Relaxed surfaces of Cs6As2Se7 (P21/m)

Miller indices refer to the conventional cell with roughly a = 9.8 Å, b = 11.8 Å, c = 9.7 Å, beta = 91.0°. A slab's termination, or an adsorbate's site, needn't be the most stable one. Unless it was free, the lattice is the bulk crystal's, which may come from another functional.

A (001) slab (8 As, 24 Cs and 28 Se atoms), relaxed in r2SCAN+rVV10 with the first 33 atoms held:
60
Lattice="9.6665 0 0 0 11.3546 0 0 0 36.1859" pbc="T T F"
Cs 0.156 6.139 12.924
Cs 0.156 10.892 12.924
Se 7.292 8.516 13.404
Cs 4.596 6.218 13.923
Cs 4.596 10.814 13.923
Cs 0.83 2.839 15.029
Se 4.271 2.839 15.107
Se 7.473 0.933 15.379
Se 7.473 4.744 15.379
As 2.259 8.516 15.521
As 6.375 2.839 16.236
Se 1.162 6.611 16.378
Se 1.162 10.421 16.378
Se 4.364 8.516 16.649
Cs 7.804 8.516 16.728
Cs 4.039 0.541 17.833
Cs 4.039 5.136 17.833
Se 1.343 2.839 18.352
Cs 8.479 0.462 18.833
Cs 8.479 5.215 18.833
Cs 2.559 8.516 19.6
Se 8.835 8.516 20.311
As 1.575 2.839 20.639
Se 5.565 6.593 20.712
Se 5.565 10.439 20.712
Se 2.726 0.916 21.207
Se 2.726 4.761 21.207
As 6.716 8.516 21.281
Se 9.123 2.839 21.609
Cs 5.732 2.839 22.32
Cs 9.478 6.139 23.086
Cs 9.478 10.892 23.086
Se 6.948 8.516 23.567
Se 1.59 2.839 7.924
Cs 8.875 0.342 8.715
Cs 8.875 5.335 8.715
Cs 3.17 8.516 9.578
As 1.874 2.839 10.213
Se 9.331 8.516 10.195
Se 5.988 6.591 10.478
Se 5.988 10.441 10.478
Se 3 0.898 10.85
Se 3 4.779 10.85
As 7.137 8.516 11.099
Se 9.429 2.839 11.296
Cs 5.968 2.839 12.014
Cs 4.286 6.178 24.115
Cs 4.286 10.854 24.115
Cs 0.448 2.839 25.413
Se 3.894 2.839 25.501
Se 7.136 0.912 25.635
Se 7.136 4.766 25.635
As 2.226 8.516 25.779
As 6.091 2.839 26.531
Se 1.073 6.569 26.495
Se 1.073 10.463 26.495
Cs 7.823 8.516 26.923
Se 4.312 8.516 26.998
Cs 3.954 0.355 28.081
Cs 3.954 5.322 28.081

A (011) slab (8 As, 24 Cs and 28 Se atoms), relaxed in r2SCAN+rVV10 with the first 26 atoms held:
60
Lattice="9.6665 0 0 0.3439 15.2382 0 0 0 31.6241" pbc="T T F"
Cs 2.902 0.475 12.905
Se 4.615 7.701 13.344
Cs 1.174 7.754 13.286
Se 9.178 0.001 13.435
Cs 4.383 4.171 13.843
Cs 0.5 11.617 13.919
As 6.719 6.949 14.185
As 7.403 14.592 14.158
Cs 8.823 3.446 14.536
Cs 4.94 11.009 14.716
Se 7.817 8.94 14.818
Se 5.909 1.166 15.017
Se 1.686 5.537 15.762
Se 7.636 13.068 15.862
Se 3.07 2.201 16.608
Se 1.506 9.665 16.806
Cs 4.383 7.596 16.908
Cs 0.5 15.159 17.088
As 2.603 11.656 17.439
As 1.919 4.013 17.466
Cs 8.823 6.988 17.706
Cs 4.94 14.434 17.781
Se 9.467 3.366 18.189
Se 4.708 10.903 18.28
Cs 8.148 10.851 18.338
Cs 6.076 2.891 18.719
Se 1.889 11.941 7.912
Cs 4.406 14.311 8.947
Cs 0.428 6.761 9.325
Se 3.361 8.778 9.411
Se 1.273 1.1 9.49
As 2.506 3.095 9.726
As 2.16 10.713 9.811
Cs 9.32 13.593 10.153
Cs 4.798 5.87 10.253
Se 4.672 2.349 10.477
Se 9.735 10.059 10.671
Cs 8.08 2.513 10.921
Cs 6.324 9.884 11.235
Se 3.253 11.985 11.471
Se 1.56 4.195 11.654
Se 7.798 6.084 12.222
Se 6.242 13.579 12.407
Se 3.081 5.026 19.217
Se 1.524 12.52 19.402
Se 7.763 14.41 19.971
Se 6.07 6.62 20.153
Cs 2.998 8.721 20.389
Cs 0.899 0.854 20.703
Se 9.254 8.545 20.953
Se 4.307 1.017 21.147
Cs 4.524 12.735 21.372
Cs 9.669 5.012 21.472
As 7.162 7.892 21.813
As 6.473 0.272 21.898
Se 7.706 2.266 22.134
Se 5.962 9.826 22.213
Cs 8.895 11.844 22.299
Cs 4.917 4.294 22.677
Se 7.433 6.664 23.712

A (001) slab (8 As, 24 Cs and 28 Se atoms), relaxed in r2SCAN+rVV10 with the first 38 atoms held:
60
Lattice="9.6665 0 0 0 11.3546 0 0 0 37.4192" pbc="T T F"
Se 9.178 8.516 12.979
As 1.919 2.839 13.307
Se 5.909 6.593 13.381
Se 5.909 10.439 13.381
Se 3.07 0.916 13.876
Se 3.07 4.761 13.876
As 7.06 8.516 13.949
Se 9.467 2.839 14.277
Cs 6.076 2.839 14.988
Cs 0.156 6.139 15.755
Cs 0.156 10.892 15.755
Se 7.292 8.516 16.236
Cs 4.596 6.218 16.755
Cs 4.596 10.814 16.755
Cs 0.83 2.839 17.86
Se 4.271 2.839 17.939
Se 7.473 0.933 18.21
Se 7.473 4.744 18.21
As 2.259 8.516 18.352
As 6.375 2.839 19.067
Se 1.162 6.611 19.209
Se 1.162 10.421 19.209
Se 4.364 8.516 19.481
Cs 7.804 8.516 19.559
Cs 4.039 0.541 20.665
Cs 4.039 5.136 20.665
Se 1.343 2.839 21.184
Cs 8.479 0.462 21.664
Cs 8.479 5.215 21.664
Cs 2.559 8.516 22.431
Se 8.835 8.516 23.142
As 1.575 2.839 23.47
Se 5.565 6.593 23.543
Se 5.565 10.439 23.543
Se 2.726 0.916 24.039
Se 2.726 4.761 24.039
As 6.716 8.516 24.112
Se 9.123 2.839 24.44
As 2.592 8.516 8.264
Cs 8.287 8.516 8.582
Se 4.817 8.516 9.222
Se 1.494 6.644 9.292
Se 1.494 10.388 9.292
Cs 4.335 0.492 10.362
Cs 4.335 5.186 10.362
Se 1.678 2.839 10.996
Cs 8.94 0.351 11.596
Cs 8.94 5.326 11.596
Cs 2.921 8.516 12.212
Cs 5.713 2.839 25.207
Cs 9.361 6.029 25.823
Cs 9.361 11.003 25.823
Se 6.957 8.516 26.423
Cs 4.299 6.169 27.057
Cs 4.299 10.863 27.057
Se 7.141 0.967 28.128
Se 7.141 4.71 28.128
Se 3.817 2.839 28.197
Cs 0.348 2.839 28.837
As 6.043 2.839 29.155
